Relaxed point defects in Ti2Ga2O7 (P2/m)

Each is one defect in a periodic cell, named by the atoms that it adds and removes. Nearby atoms may have rearranged, and its site needn't be the most stable one. Unless it was free, the lattice is the bulk crystal's, which may come from another functional.

O in place of one Ga atom (Ga23O85Ti24, charge -3), loosely relaxed in r2SCAN:
132
Lattice="0 8.9558 0 -0.1373 0 10.3735 15.378 0 0.1974" pbc="T T T"
O 3.784 2.99 0.147
O 3.775 5.952 0.145
O 3.778 8.937 0.299
O 1.197 1.476 0.377
O 9.267 1.485 0.415
O 1.207 4.467 0.378
O 9.277 4.465 0.423
O 1.194 7.442 0.372
O 9.267 7.448 0.417
Ga 5.598 8.941 0.916
Ga 5.688 2.971 0.964
Ga 5.689 5.963 0.97
Ga 2.963 1.444 1.21
Ga 2.94 4.473 1.233
Ga 2.954 7.488 1.21
O 7.399 2.983 1.906
Ga 11.586 2.971 1.934
O 7.401 5.949 1.907
Ga 11.588 5.963 1.936
O 7.376 8.943 1.881
Ga 11.578 8.945 1.94
O 4.928 1.518 2.129
O 14.745 2.971 2.087
O 4.904 4.467 2.092
O 14.733 5.965 2.087
O 4.936 7.415 2.132
O 14.742 8.943 2.096
Ti 8.57 1.472 2.176
Ti 8.62 4.465 2.203
Ti 8.573 7.457 2.178
O 2.529 2.963 2.373
O 2.551 5.981 2.393
O 12.437 1.48 2.54
O 12.439 4.466 2.528
O 12.436 7.456 2.543
O 2.49 8.942 2.453
O 9.866 2.968 2.592
O 9.867 5.964 2.593
O 9.852 8.945 2.583
Ti 14.321 1.466 3.273
Ti 14.311 4.462 3.285
Ti 14.325 7.453 3.27
O 0.737 4.488 3.801
O 0.72 1.485 3.853
Ga 4.926 4.466 3.945
O 0.725 7.439 3.859
Ga 4.921 1.489 3.972
Ga 4.925 7.45 3.972
O 8.071 1.477 4.123
O 8.09 4.467 4.134
O 8.071 7.457 4.123
Ti 1.922 2.979 4.161
Ti 1.946 5.965 4.187
Ti 1.936 8.945 4.209
O 13.826 2.983 4.435
O 13.812 5.95 4.427
O 13.824 8.947 4.438
O 3.175 1.505 4.559
O 5.773 2.983 4.588
O 3.193 4.463 4.559
O 5.771 5.951 4.589
O 3.191 7.45 4.597
O 5.763 8.948 4.596
Ti 7.633 2.972 5.323
Ti 7.63 5.956 5.322
Ti 7.632 8.943 5.311
O 12.065 1.483 5.995
O 9.49 2.972 6.042
O 1.303 3.054 6.041
O 12.046 4.457 5.979
O 9.487 5.961 6.042
O 12.048 7.459 5.988
O 9.484 8.948 6.04
O 1.402 5.93 6.102
O 1.369 8.931 6.112
Ti 13.33 2.959 6.382
Ti 13.308 5.977 6.369
Ti 13.394 8.941 6.403
O 7.199 1.492 6.452
O 7.183 4.465 6.459
O 7.201 7.441 6.452
Ga 10.36 1.48 6.653
O 14.523 1.493 6.716
Ga 10.35 4.468 6.653
O 14.479 4.477 6.735
O 14.487 7.431 6.691
Ga 10.348 7.456 6.654
O 3.08 1.715 7.147
Ti 1.125 1.493 7.287
Ti 0.946 4.485 7.264
Ti 1.091 7.468 7.355
O 5.395 5.95 8.028
O 2.726 7.4 7.995
O 5.504 8.945 7.991
O 5.416 2.982 8.059
O 2.791 4.455 8.081
O 12.687 2.973 8.173
O 12.673 5.96 8.167
O 12.693 8.943 8.176
Ti 6.565 1.422 8.423
Ti 6.556 7.507 8.418
O 2.648 1.24 8.522
O 10.355 1.481 8.515
O 0.514 2.97 8.469
Ti 6.7 4.468 8.465
O 10.355 4.465 8.515
O 0.439 5.941 8.481
O 10.349 7.452 8.517
O 0.385 8.93 8.465
Ga 3.665 2.915 8.629
Ga 3.656 6.012 8.639
O 7.885 2.996 8.702
O 7.88 5.941 8.702
O 7.884 8.941 8.718
Ga 12.302 1.479 9.324
Ga 12.302 4.469 9.321
Ga 12.299 7.45 9.322
Ga 9.547 2.974 9.63
Ga 9.54 5.957 9.63
Ga 9.54 8.944 9.631
O 6.038 1.487 10.231
O 14.011 1.49 10.203
O 6.037 4.471 10.235
O 14.014 4.454 10.196
O 6.032 7.439 10.225
O 14.002 7.442 10.212
Ti -0.127 2.974 10.342
Ti -0.116 8.948 10.289
O 11.484 2.972 10.441
O 11.481 5.959 10.443
O 11.478 8.943 10.444
Ti 15.239 5.968 10.537

O in place of one Ga atom (Ga23O85Ti24, charge -2, atomic moments summing to 0.9 μB), loosely relaxed in r2SCAN:
132
Lattice="0 8.9558 0 -0.1373 0 10.3735 15.378 0 0.1974" pbc="T T T"
O 3.768 5.962 0.144
O 3.78 3.004 0.204
Ti 15.367 5.975 0.203
O 3.767 0 0.287
O 1.213 1.475 0.374
O 9.271 1.487 0.414
O 1.211 4.461 0.381
O 9.283 4.467 0.421
O 1.203 7.442 0.364
O 9.269 7.449 0.413
Ga 5.589 8.951 0.902
Ga 5.711 2.978 1.001
Ga 5.693 5.965 0.97
Ga 2.964 1.44 1.241
Ga 2.961 7.489 1.208
Ga 2.937 4.483 1.26
O 7.412 2.986 1.907
Ga 11.588 2.968 1.934
O 7.405 5.949 1.896
Ga 11.587 5.96 1.937
O 7.377 8.949 1.87
Ga 11.578 8.94 1.937
O 4.926 1.523 2.132
O 14.747 2.965 2.091
O 4.907 4.476 2.105
O 14.735 5.956 2.087
O 4.928 7.421 2.124
O 14.75 8.938 2.098
Ti 8.579 1.471 2.177
Ti 8.631 4.471 2.204
Ti 8.566 7.463 2.17
O 2.519 2.96 2.388
O 2.539 5.98 2.4
O 2.467 8.931 2.448
O 12.442 1.475 2.533
O 12.443 4.463 2.529
O 12.441 7.452 2.539
O 9.871 2.969 2.591
O 9.867 5.968 2.591
O 9.854 8.944 2.581
Ti 14.319 1.462 3.267
Ti 14.302 4.453 3.302
Ti 14.314 7.446 3.287
O 0.727 4.47 3.83
O 0.71 1.486 3.868
O 0.713 7.421 3.862
Ga 4.923 1.485 3.973
Ga 4.926 4.468 3.961
Ga 4.92 7.45 3.966
O 8.073 1.478 4.123
O 8.088 4.468 4.133
O 8.069 7.458 4.12
Ti 1.926 2.968 4.16
Ti 1.944 5.955 4.195
Ti 1.921 8.927 4.194
O 13.807 2.974 4.433
O 13.804 5.944 4.432
O 13.81 8.94 4.435
O 3.17 1.48 4.551
O 5.769 2.98 4.595
O 3.186 4.454 4.568
O 5.768 5.957 4.595
O 3.183 7.446 4.6
O 5.761 8.945 4.599
Ti 7.63 2.971 5.319
Ti 7.628 5.959 5.312
Ti 7.629 8.944 5.305
O 12.048 1.474 5.996
O 9.489 2.973 6.038
O 12.043 4.452 5.988
O 9.488 5.955 6.033
O 12.036 7.448 5.991
O 9.486 8.944 6.034
O 1.35 3.011 6.091
O 1.407 5.915 6.121
O 1.317 8.9 6.095
Ti 13.272 2.972 6.366
Ti 13.34 5.965 6.393
Ti 13.323 8.9 6.381
O 7.213 1.493 6.456
O 7.192 4.469 6.461
O 7.213 7.442 6.454
Ga 10.335 1.478 6.66
O 14.506 1.483 6.699
Ga 10.336 4.466 6.66
O 14.493 4.454 6.727
Ga 10.327 7.449 6.66
O 14.472 7.431 6.698
O 3.043 1.573 7.014
Ti 0.913 1.463 7.206
Ti 0.947 4.487 7.304
Ti 1.084 7.454 7.355
O 5.422 2.978 8.008
O 5.404 5.962 8.026
O 2.728 7.435 7.993
O 5.505 8.954 7.975
O 2.82 4.471 8.091
O 12.696 2.966 8.168
O 12.69 5.953 8.171
O 12.7 8.94 8.17
Ti 6.584 1.415 8.418
O 2.791 1.454 8.355
Ti 6.557 7.522 8.407
O 0.431 0.001 8.467
O 10.361 1.48 8.52
O 0.512 2.938 8.473
Ti 6.73 4.477 8.456
O 10.367 4.467 8.52
O 0.454 5.926 8.486
O 10.36 7.449 8.518
Ga 3.671 6.056 8.639
O 7.888 2.999 8.708
Ga 3.779 3.054 8.749
O 7.883 5.946 8.708
O 7.893 8.948 8.724
Ga 12.305 1.474 9.325
Ga 12.304 4.464 9.325
Ga 12.302 7.447 9.325
Ga 9.552 2.974 9.636
Ga 9.55 5.96 9.636
Ga 9.547 8.945 9.637
O 6.012 1.507 10.217
O 14.021 1.479 10.204
O 14.022 4.448 10.199
O 6.005 4.465 10.216
O 6.016 7.445 10.215
O 14.014 7.444 10.205
Ti -0.112 0.003 10.317
Ti -0.125 2.981 10.357
O 11.494 2.968 10.44
O 11.492 5.958 10.443
O 11.489 8.942 10.443

O in place of one Ti atom (Ga24O85Ti23, charge -2), loosely relaxed in r2SCAN:
132
Lattice="0 8.9558 0 -0.1373 0 10.3735 15.378 0 0.1974" pbc="T T T"
O 3.757 2.962 0.13
O 3.777 5.925 0.108
O 3.721 8.922 0.17
Ti 15.347 3.007 0.259
O 1.205 1.479 0.419
O 9.221 1.49 0.377
O 1.209 4.482 0.395
O 9.222 4.481 0.376
O 1.21 7.459 0.399
O 9.221 7.467 0.373
Ga 5.677 2.961 0.943
Ga 5.693 5.943 0.941
Ga 5.682 8.933 0.95
Ga 2.937 7.341 1.224
Ga 2.92 1.471 1.271
Ga 2.927 4.423 1.284
Ga 11.594 0.046 1.925
O 7.391 2.976 1.874
O 7.397 5.964 1.872
Ga 11.607 5.977 1.929
O 7.387 8.954 1.875
Ga 11.646 3.026 1.967
O 4.935 4.439 2.05
O 4.932 7.436 2.045
O 14.718 0.044 2.093
O 4.881 1.452 2.06
O 14.705 3.033 2.073
O 14.714 5.988 2.077
Ti 8.607 1.494 2.165
Ti 8.611 4.471 2.165
Ti 8.599 7.46 2.161
O 2.562 2.934 2.412
O 2.652 5.904 2.417
O 9.866 2.986 2.529
O 9.859 5.977 2.538
O 12.431 7.493 2.516
O 2.649 8.8 2.484
O 9.855 8.953 2.542
O 12.422 1.512 2.575
O 12.448 4.525 2.571
Ti 14.293 7.505 3.194
Ti 14.367 1.522 3.344
Ti 14.456 4.518 3.363
O 0.9 7.455 3.519
O 1.541 8.736 3.478
Ga 4.891 1.479 3.934
O 0.547 1.823 3.924
O 0.758 4.536 3.85
Ga 4.942 4.458 3.912
Ga 4.927 7.446 3.909
O 8.122 1.482 4.126
O 8.143 4.469 4.124
O 8.118 7.465 4.123
Ti 2.02 2.86 4.276
Ti 2.146 5.983 4.314
O 5.87 5.943 4.444
O 5.854 2.969 4.46
O 13.707 3.072 4.45
O 13.898 6.062 4.47
O 5.808 8.947 4.483
O 13.864 8.937 4.465
O 3.257 4.444 4.612
O 3.29 1.663 4.701
O 3.373 7.197 4.757
Ti 7.628 2.984 5.264
Ti 7.628 5.966 5.265
Ti 7.617 8.952 5.27
O 12.028 1.488 5.976
O 12.023 4.527 5.982
O 12.034 7.482 5.977
O 9.456 0.001 6.054
O 9.471 2.984 6.051
O 1.365 5.982 6.127
O 9.465 5.977 6.051
O 1.378 0.008 6.216
O 1.41 3.021 6.192
Ti 13.274 2.999 6.319
Ti 13.299 5.987 6.349
Ti 13.309 0.009 6.352
O 7.15 1.486 6.438
O 7.162 4.47 6.437
O 7.148 7.456 6.435
Ga 10.328 7.469 6.648
Ga 10.322 1.49 6.653
O 14.476 1.524 6.71
Ga 10.319 4.483 6.653
O 14.47 4.488 6.729
O 14.48 7.482 6.749
Ti 0.942 1.477 7.213
Ti 0.952 7.502 7.203
Ti 0.857 4.462 7.369
O 5.371 2.98 8.003
O 2.779 4.479 8.031
O 5.379 5.958 7.991
O 5.36 8.948 8.016
O 2.774 1.493 8.068
O 12.642 3 8.144
O 2.779 7.462 8.061
O 12.674 0.015 8.16
O 12.674 5.988 8.161
Ti 6.628 1.492 8.389
Ti 6.642 4.475 8.391
Ti 6.629 7.461 8.386
O 0.458 0.012 8.516
O 10.326 1.496 8.511
O 0.457 3.007 8.514
O 10.324 4.485 8.511
O 0.469 5.968 8.512
O 10.328 7.471 8.507
Ga 3.631 2.992 8.634
Ga 3.642 5.963 8.612
Ga 3.624 0.001 8.656
O 7.847 2.973 8.683
O 7.845 5.969 8.68
O 7.839 8.951 8.677
Ga 12.303 1.513 9.312
Ga 12.3 4.485 9.312
Ga 12.303 7.477 9.317
Ga 9.543 0.003 9.616
Ga 9.558 2.987 9.633
Ga 9.55 5.974 9.622
O 5.987 1.472 10.177
O 14.011 1.501 10.199
O 6.012 4.457 10.169
O 14.009 4.485 10.193
O 5.993 7.448 10.167
O 14.008 7.468 10.207
Ti -0.134 0.021 10.315
O 11.47 0.016 10.429
O 11.467 5.983 10.43
O 11.476 2.998 10.45
Ti 15.239 5.987 10.553

O in place of one Ti atom (Ga24O85Ti23, charge -4), loosely relaxed in r2SCAN:
132
Lattice="0 8.9558 0 -0.1373 0 10.3735 15.378 0 0.1974" pbc="T T T"
O 3.774 -0.001 0.071
O 3.757 3.005 0.099
O 3.758 5.952 0.098
Ti 15.361 2.971 0.248
Ti 15.363 5.953 0.248
Ti 15.362 8.94 0.2
O 1.214 1.492 0.38
O 9.2 1.492 0.352
O 1.221 4.478 0.432
O 9.209 4.478 0.356
O 1.213 7.465 0.38
O 9.2 7.463 0.352
Ga 5.682 0 0.933
Ga 5.688 2.989 0.937
Ga 5.687 5.968 0.936
Ga 2.956 1.537 1.195
Ga 2.955 7.417 1.195
Ga 2.93 4.478 1.354
O 7.412 2.988 1.849
O 7.411 5.968 1.849
O 7.4 -0.001 1.852
Ga 11.656 0 1.949
O 4.93 1.51 1.999
Ga 11.658 2.982 1.953
O 4.924 4.479 2.032
Ga 11.658 5.975 1.952
O 4.929 7.446 2.001
O 14.786 0 2.117
O 14.745 3.001 2.1
O 14.745 5.955 2.1
Ti 8.613 1.493 2.153
Ti 8.623 4.48 2.157
Ti 8.614 7.464 2.153
O 2.547 0 2.293
O 2.638 2.937 2.443
O 2.637 6.019 2.444
O 9.874 0 2.51
O 9.875 2.981 2.519
O 9.876 5.976 2.519
O 12.465 1.49 2.558
O 12.453 4.478 2.561
O 12.467 7.466 2.558
Ti 14.488 1.482 3.355
Ti 14.464 4.477 3.37
Ti 14.488 7.471 3.353
O 3.338 0.002 3.523
Ga 4.709 1.439 3.894
O 0.716 1.623 3.852
O 0.738 4.477 3.887
Ga 4.89 4.477 3.917
O 0.715 7.333 3.851
Ga 4.709 7.519 3.896
O 8.117 1.478 4.1
O 8.126 4.478 4.098
O 8.116 7.477 4.1
Ti 2.049 2.876 4.343
O 5.84 2.957 4.349
O 5.839 5.999 4.35
Ti 2.046 6.081 4.342
O 5.777 0 4.486
O 13.838 0 4.49
O 13.789 2.997 4.486
O 3.193 4.478 4.543
O 13.788 5.959 4.486
O 3.42 1.985 5.061
O 3.417 6.972 5.06
Ti 7.536 0.001 5.224
Ti 7.547 2.979 5.207
Ti 7.546 5.979 5.207
O 9.409 0 6.05
O 11.982 1.484 5.982
O 9.417 2.985 6.036
O 11.977 4.477 5.983
O 9.417 5.97 6.036
O 11.982 7.47 5.982
O 1.353 0.001 6.245
O 1.291 3.015 6.194
O 1.289 5.94 6.193
Ti 13.253 2.981 6.322
Ti 13.253 5.969 6.322
Ti 13.262 8.953 6.331
O 7.117 1.504 6.408
O 7.085 4.477 6.387
O 7.117 7.451 6.408
Ga 10.267 1.491 6.637
Ga 10.265 4.477 6.639
Ga 10.266 7.463 6.637
O 14.431 1.494 6.738
O 14.431 7.46 6.738
O 14.41 4.477 6.765
Ti 0.887 1.462 7.233
Ti 0.888 7.497 7.232
Ti 0.809 4.479 7.376
O 5.362 -0.001 7.969
O 5.352 2.987 7.994
O 2.752 4.478 8.009
O 5.352 5.968 7.994
O 2.74 1.496 8.055
O 2.74 7.459 8.054
O 12.658 -0.001 8.167
O 12.642 2.982 8.165
O 12.642 5.973 8.165
Ti 6.622 1.497 8.364
Ti 6.62 4.48 8.363
Ti 6.622 7.464 8.363
O 0.406 -0.001 8.526
O 10.307 1.492 8.5
O 0.431 2.996 8.546
O 10.308 4.477 8.5
O 0.433 5.958 8.547
O 10.307 7.464 8.5
Ga 3.619 0 8.58
O 7.835 0 8.645
Ga 3.603 2.992 8.602
O 7.838 2.991 8.642
Ga 3.603 5.964 8.601
O 7.838 5.966 8.642
Ga 12.302 1.491 9.316
Ga 12.303 4.478 9.314
Ga 12.303 7.463 9.316
Ga 9.539 0 9.614
Ga 9.544 2.987 9.616
Ga 9.544 5.969 9.616
O 6.016 1.494 10.144
O 6.016 7.463 10.144
O 13.994 1.492 10.237
O 6.017 4.478 10.154
O 14.001 4.478 10.221
O 13.995 7.462 10.237
O 11.458 0 10.434
O 11.458 2.984 10.437
O 11.458 5.972 10.438

O in place of one Ti atom (Ga24O85Ti23, charge -1, atomic moments summing to 0.9 μB), loosely relaxed in r2SCAN:
132
Lattice="0 8.9558 0 -0.1373 0 10.3735 15.378 0 0.1974" pbc="T T T"
O 3.76 2.996 0.109
O 3.766 5.935 0.107
Ti 15.348 3.012 0.242
O 3.675 8.941 0.199
O 1.206 1.489 0.401
O 9.224 1.49 0.385
O 1.206 4.485 0.387
O 9.226 4.482 0.383
O 1.208 7.452 0.365
O 9.224 7.468 0.384
Ga 5.682 2.979 0.933
Ga 5.689 5.957 0.936
Ga 5.67 8.946 0.959
Ga 2.933 1.553 1.201
Ga 2.924 7.335 1.185
Ga 2.914 4.448 1.28
O 7.373 0.002 1.882
Ga 11.569 0.058 1.918
O 7.378 2.981 1.88
O 7.38 5.97 1.879
Ga 11.585 5.96 1.926
Ga 11.637 3.032 1.967
O 4.913 4.457 2.046
O 14.733 0.023 2.097
O 4.847 1.462 2.053
O 14.718 3.032 2.077
O 14.752 6.018 2.095
O 4.875 7.459 2.053
Ti 8.598 1.5 2.167
Ti 8.605 4.473 2.168
Ti 8.585 7.464 2.164
O 2.553 2.953 2.396
O 2.599 5.932 2.417
O 2.439 8.823 2.448
O 9.86 2.99 2.536
O 9.848 5.978 2.547
O 12.402 7.492 2.516
O 9.843 0.002 2.552
O 12.427 1.513 2.557
O 12.456 4.524 2.569
Ti 14.199 7.495 3.187
Ti 14.341 1.512 3.313
Ti 14.469 4.517 3.356
O 0.914 7.571 3.615
O 1.671 8.684 3.624
O 0.604 1.682 3.848
Ga 4.917 1.477 3.926
O 0.766 4.504 3.855
Ga 4.968 4.453 3.909
Ga 4.96 7.437 3.919
O 8.115 1.482 4.129
O 8.137 4.466 4.13
O 8.111 7.466 4.128
Ti 2.012 2.822 4.259
Ti 2.175 5.919 4.327
O 13.832 8.943 4.447
O 5.851 2.964 4.478
O 13.777 3.043 4.45
O 5.877 5.936 4.459
O 13.902 6.062 4.465
O 5.81 8.944 4.494
O 3.283 1.627 4.642
O 3.272 4.417 4.603
O 3.382 7.174 4.727
Ti 7.643 2.98 5.279
Ti 7.65 5.965 5.28
Ti 7.628 8.953 5.284
O 12.037 1.497 5.981
O 12.04 4.512 5.978
O 12.044 7.477 5.984
O 9.465 0.001 6.056
O 9.478 2.986 6.056
O 1.38 5.982 6.117
O 9.478 5.976 6.056
O 1.397 0.002 6.219
O 1.411 2.998 6.162
Ti 13.285 2.996 6.335
Ti 13.309 0.013 6.364
O 7.154 1.484 6.45
O 7.172 4.471 6.444
Ti 13.301 5.987 6.365
O 7.15 7.457 6.445
Ga 10.329 1.491 6.657
O 14.488 1.513 6.707
Ga 10.335 4.481 6.656
O 14.485 4.488 6.715
Ga 10.336 7.47 6.656
O 14.49 7.482 6.734
Ti 0.941 1.464 7.218
Ti 0.95 7.496 7.206
Ti 0.865 4.45 7.345
O 5.379 2.986 7.997
O 2.785 4.481 8.008
O 5.381 5.962 7.993
O 5.351 8.953 8.029
O 2.774 1.493 8.072
O 2.776 7.461 8.07
O 12.682 0.015 8.162
O 12.668 3 8.153
O 12.685 5.985 8.165
Ti 6.632 1.495 8.395
Ti 6.654 4.478 8.395
Ti 6.628 7.465 8.392
O 0.459 0.01 8.513
O 10.334 1.496 8.516
O 0.464 3.011 8.502
O 10.333 4.484 8.514
O 0.472 5.957 8.493
O 10.334 7.472 8.514
Ga 3.64 2.995 8.605
Ga 3.644 5.961 8.602
Ga 3.616 0 8.665
O 7.845 2.974 8.698
O 7.842 5.978 8.693
O 7.834 8.953 8.691
Ga 12.305 1.515 9.316
Ga 12.303 4.484 9.32
Ga 12.304 7.479 9.32
Ga 9.539 0.002 9.623
Ga 9.561 2.987 9.637
Ga 9.551 5.975 9.627
O 5.964 1.479 10.179
O 14.017 1.501 10.2
O 6.004 4.472 10.167
O 14.01 4.49 10.201
O 5.964 7.464 10.175
O 14.012 7.47 10.205
Ti -0.138 5.985 10.339
O 11.474 0.014 10.432
O 11.472 5.985 10.432
Ti 15.239 0.02 10.507
O 11.481 2.999 10.45

O in place of one Ti atom (Ga24O85Ti23, charge -3, atomic moments summing to 0.9 μB), loosely relaxed in r2SCAN:
132
Lattice="0 8.9558 0 -0.1373 0 10.3735 15.378 0 0.1974" pbc="T T T"
O 3.744 0.002 0.103
O 3.76 2.997 0.108
O 3.763 5.953 0.097
Ti 15.357 2.952 0.226
Ti 15.357 5.932 0.226
O 1.211 1.485 0.394
O 9.204 1.491 0.366
O 1.212 4.479 0.409
O 9.21 4.477 0.37
O 1.207 7.468 0.377
O 9.205 7.463 0.366
Ga 5.678 2.986 0.943
Ga 5.689 5.964 0.937
Ga 5.682 8.953 0.936
Ga 2.94 1.539 1.198
Ga 2.945 7.406 1.169
Ga 2.92 4.473 1.315
Ga 11.64 0.006 1.939
O 7.392 2.985 1.867
Ga 11.644 2.979 1.947
O 7.396 5.969 1.868
Ga 11.64 5.972 1.942
O 7.385 8.954 1.87
O 4.886 1.484 2.04
O 4.904 4.478 2.042
O 4.906 7.451 2.018
O 14.767 0 2.11
O 14.733 3.006 2.091
O 14.722 5.955 2.083
Ti 8.609 1.492 2.159
Ti 8.614 4.477 2.161
Ti 8.612 7.464 2.16
O 2.601 2.948 2.425
O 2.581 6.004 2.402
O 2.498 8.91 2.356
O 9.864 0 2.519
O 9.865 2.981 2.522
O 12.442 4.478 2.55
O 9.866 5.974 2.523
O 12.442 7.466 2.546
O 12.452 1.491 2.551
Ti 14.466 1.483 3.342
Ti 14.409 4.477 3.341
Ti 14.423 7.48 3.32
O 3.174 8.903 3.582
O 0.671 7.327 3.838
Ga 4.831 1.471 3.928
O 0.7 1.64 3.852
O 0.729 4.49 3.87
Ga 4.88 4.481 3.931
Ga 4.838 7.493 3.895
O 8.125 1.482 4.116
O 8.143 4.483 4.117
O 8.118 7.474 4.116
Ti 1.939 6.049 4.246
Ti 2.026 2.893 4.306
O 5.866 2.992 4.389
O 5.844 5.978 4.413
O 5.801 0.001 4.493
O 13.823 0.001 4.478
O 13.781 3.006 4.472
O 13.769 5.954 4.469
O 3.187 4.517 4.565
O 3.42 1.939 4.937
O 3.356 7.12 4.874
Ti 7.594 2.987 5.238
Ti 7.59 5.974 5.24
Ti 7.593 0.005 5.261
O 12.003 1.487 5.979
O 9.443 2.984 6.049
O 11.994 4.477 5.985
O 12.001 7.471 5.979
O 9.438 0.001 6.061
O 9.441 5.973 6.051
O 1.37 0.002 6.232
O 1.329 3.009 6.181
O 1.339 5.955 6.173
Ti 13.264 2.984 6.326
Ti 13.262 5.97 6.323
Ti 13.279 8.954 6.335
O 7.133 1.5 6.425
O 7.127 4.477 6.414
O 7.138 7.459 6.426
Ga 10.3 1.495 6.651
O 14.448 1.498 6.727
Ga 10.289 4.479 6.653
O 14.436 4.481 6.745
Ga 10.298 7.463 6.652
O 14.449 7.458 6.725
Ti 0.902 1.456 7.224
Ti 0.904 7.5 7.217
Ti 0.832 4.483 7.354
O 5.363 0 7.993
O 5.364 2.986 8.002
O 2.765 4.476 8.018
O 5.365 5.966 7.994
O 2.759 7.459 8.047
O 2.755 1.497 8.051
O 12.66 0.001 8.162
O 12.648 2.983 8.161
O 12.645 5.972 8.16
Ti 6.628 1.495 8.381
Ti 6.632 4.478 8.379
Ti 6.63 7.463 8.378
O 0.42 0.002 8.527
O 10.311 1.492 8.508
O 0.447 2.998 8.53
O 10.308 4.477 8.51
O 0.445 5.96 8.525
O 10.309 7.464 8.509
Ga 3.618 0.001 8.598
Ga 3.616 2.99 8.607
Ga 3.618 5.964 8.599
O 7.834 0.001 8.668
O 7.839 2.984 8.668
O 7.838 5.969 8.668
Ga 12.3 1.492 9.314
Ga 12.302 4.477 9.313
Ga 12.299 7.463 9.311
Ga 9.543 0 9.622
Ga 9.55 2.985 9.626
Ga 9.548 5.97 9.625
O 5.995 1.492 10.166
O 13.997 1.495 10.222
O 6.009 4.476 10.164
O 14.002 4.475 10.21
O 6.002 7.462 10.158
O 13.993 7.461 10.222
O 11.458 0 10.43
O 11.458 2.985 10.436
O 11.458 5.97 10.434
Ti 15.217 8.919 10.551

Ga in place of one O atom (Ga25O83Ti24, charge +1), loosely relaxed in r2SCAN:
132
Lattice="0 8.9558 0 -0.1373 0 10.3735 15.378 0 0.1974" pbc="T T T"
O 3.788 0.01 0.118
O 3.757 2.997 0.127
Ti 15.375 0.007 0.201
O 3.762 5.965 0.167
Ti 15.374 5.973 0.202
O 1.211 1.499 0.369
O 9.21 1.51 0.37
O 1.218 4.485 0.378
O 9.244 4.488 0.392
O 1.21 7.471 0.367
O 9.182 7.477 0.352
Ga 5.661 0.027 0.95
Ga 5.666 3.001 0.939
Ga 5.676 5.965 0.959
Ga 2.938 1.492 1.212
Ga 2.93 7.484 1.216
Ga 2.926 4.478 1.264
O 7.373 0.014 1.89
O 7.377 3.001 1.87
Ga 11.6 2.994 1.95
O 7.379 5.979 1.89
Ga 11.6 0.011 1.954
Ga 11.601 5.981 1.959
O 4.9 7.468 2.023
O 14.751 0.009 2.094
O 4.904 1.515 2.052
O 14.754 2.995 2.092
O 4.898 4.484 2.064
O 14.751 5.98 2.094
Ti 8.592 7.479 2.149
Ti 8.59 1.509 2.152
Ti 8.602 4.487 2.157
O 2.553 0.013 2.388
O 2.562 2.979 2.41
O 2.542 5.985 2.397
O 9.844 0.008 2.539
O 9.847 5.996 2.547
O 12.445 1.503 2.554
O 9.849 2.991 2.553
O 12.443 4.486 2.553
O 12.441 7.475 2.56
Ti 14.319 1.492 3.292
Ti 14.322 4.47 3.288
Ti 14.311 7.461 3.3
Ga 4.923 7.479 3.845
O 0.738 1.507 3.854
Ga 4.908 1.519 3.908
O 0.738 4.475 3.853
Ga 4.912 4.484 3.921
O 0.717 7.473 3.863
O 8.093 4.482 4.143
Ti 1.927 0.009 4.175
O 8.091 1.522 4.15
Ti 1.957 2.988 4.202
Ti 1.924 5.973 4.179
O 8.094 7.476 4.164
O 13.826 0.012 4.445
O 13.824 2.995 4.441
O 13.823 5.974 4.443
O 5.811 0.022 4.455
O 5.776 2.999 4.537
O 5.799 5.985 4.482
O 3.18 7.471 4.493
O 3.201 1.491 4.585
O 3.199 4.493 4.58
Ti 7.636 0.023 5.266
Ti 7.602 2.988 5.304
Ti 7.64 5.956 5.252
O 12.046 1.501 5.988
O 12.032 4.485 5.99
O 12.049 7.472 5.981
O 9.441 0.009 6.076
O 1.429 2.985 6.128
O 9.43 2.994 6.086
O 1.44 5.989 6.132
O 9.436 5.993 6.082
O 1.439 8.943 6.13
Ti 13.338 0.009 6.386
Ti 13.295 2.981 6.369
Ti 13.288 5.983 6.366
O 7.093 1.485 6.471
O 7.108 4.509 6.45
O 6.996 7.505 6.495
Ga 4.837 7.584 6.524
Ga 10.337 1.504 6.647
Ga 10.349 7.479 6.649
O 14.51 1.505 6.707
Ga 10.321 4.489 6.654
O 14.502 4.485 6.712
O 14.5 7.463 6.719
Ti 0.978 1.489 7.299
Ti 0.91 4.494 7.251
Ti 0.948 7.485 7.318
O 2.815 1.441 8.047
O 5.367 2.992 8.01
O 2.801 4.473 8.013
O 5.34 6.058 8.017
O 2.748 7.49 8.143
O 12.686 0.01 8.169
O 12.691 2.992 8.165
O 12.679 5.982 8.165
Ti 6.734 1.622 8.429
Ti 6.552 4.507 8.357
O 0.441 0.015 8.465
O 10.336 1.505 8.513
O 0.512 2.984 8.478
O 10.354 4.487 8.518
O 0.491 5.96 8.48
O 10.333 7.48 8.514
Ga 3.937 0.007 8.563
Ga 3.602 2.964 8.636
Ti 6.859 7.419 8.562
O 7.826 0.05 8.683
O 7.861 3.044 8.687
O 7.896 5.92 8.694
Ga 3.56 5.962 8.708
Ga 12.321 1.503 9.328
Ga 12.318 4.485 9.321
Ga 12.318 7.475 9.328
Ga 9.601 0.022 9.637
Ga 9.597 3.006 9.636
Ga 9.618 5.97 9.646
O 5.997 1.495 10.154
O 14.026 1.505 10.205
O 5.977 4.499 10.157
O 14.025 4.484 10.194
O 6.032 7.481 10.202
O 14.024 7.466 10.203
Ti -0.129 2.992 10.363
O 11.482 2.991 10.447
O 11.483 0.01 10.452
O 11.482 5.988 10.454
